Relaxed surfaces of AsTe4W2 (P-3m1)

Miller indices refer to the conventional cell with roughly a = 3.5 Å, c = 33.0 Å. A slab's termination, or an adsorbate's site, needn't be the most stable one. Unless it was free, the lattice is the bulk crystal's, which may come from another functional.

A (0001) slab (2 As, 8 Te and 4 W atoms), relaxed in r2SCAN+rVV10 with the first 9 atoms held:
14
Lattice="3.5441 0 0 -1.7721 3.0693 0 0 0 44.3866" pbc="T T F"
Te 1.772 1.023 12.115
W 0 2.046 13.914
Te 1.772 1.023 15.711
Te 0 2.046 19.218
W 1.772 1.023 21.016
Te 0 2.046 22.813
Te 1.772 1.023 26.319
W 0 2.046 28.116
Te 1.772 1.023 29.914
As 1.772 1.023 7.354
As 0 2.046 8.732
Te 0 2.046 33.42
W 1.772 1.023 35.218
Te 0 2.046 37.013

A (0001) slab (2 As, 8 Te and 4 W atoms), relaxed in r2SCAN+rVV10:
14
Lattice="3.5441 0 0 -1.7721 3.0693 0 0 0 44.2465" pbc="T T F"
Te 1.772 1.023 7.367
W 0 2.046 9.163
Te 1.772 1.023 10.961
Te 0 2.046 14.47
W 1.772 1.023 16.268
Te 0 2.046 18.066
As 1.772 1.023 21.434
As 0 2.046 22.813
Te 1.772 1.023 26.181
W 0 2.046 27.979
Te 1.772 1.023 29.776
Te 0 2.046 33.286
W 1.772 1.023 35.084
Te 0 2.046 36.879
